Relaxed point defects in Ni2BeSi (Fm-3m)

Each is one defect in a periodic cell, named by the atoms that it adds and removes. Nearby atoms may have rearranged, and its site needn't be the most stable one. Unless it was free, the lattice is the bulk crystal's, which may come from another functional.

One interstitial H atom (Be8HNi16Si8), relaxed in r2SCAN with the lattice free:
33
Lattice="-5.4352 0.0038 5.3986 0 5.4024 5.4024 0 5.3948 -5.3948" pbc="T T T"
Ni -1.347 4.013 -1.35
Ni -1.315 6.74 -1.344
Si -2.681 5.373 0.022
Be -2.683 8.107 0.023
Ni -1.349 1.343 1.326
Ni -4.081 6.742 1.33
Ni -4.077 4.044 1.351
Ni -1.358 4.043 1.352
Ni -1.347 6.745 1.383
Ni -1.353 9.443 1.355
Si -2.681 2.713 2.682
Si -5.432 5.388 2.697
Be -2.747 5.376 2.687
Be -5.432 8.095 2.703
Si -2.749 8.112 2.686
Be -2.683 10.775 2.691
Ni -3.888 1.346 4.05
Ni -4.083 4.016 4.049
Ni -1.349 4.069 4.053
Ni -4.115 6.743 4.055
Ni -1.542 6.745 4.053
Ni -4.081 9.468 4.056
Si -5.432 2.722 5.424
Be -5.432 5.393 5.405
Si -2.749 5.377 5.421
Si -5.432 8.101 5.41
Be -2.747 8.111 5.422
Be -5.432 10.777 5.424
Ni -4.071 4.047 6.751
Ni -4.083 6.749 6.782
Si -5.432 5.374 8.076
Be -5.432 8.106 8.094
H -5.432 6.664 9.536
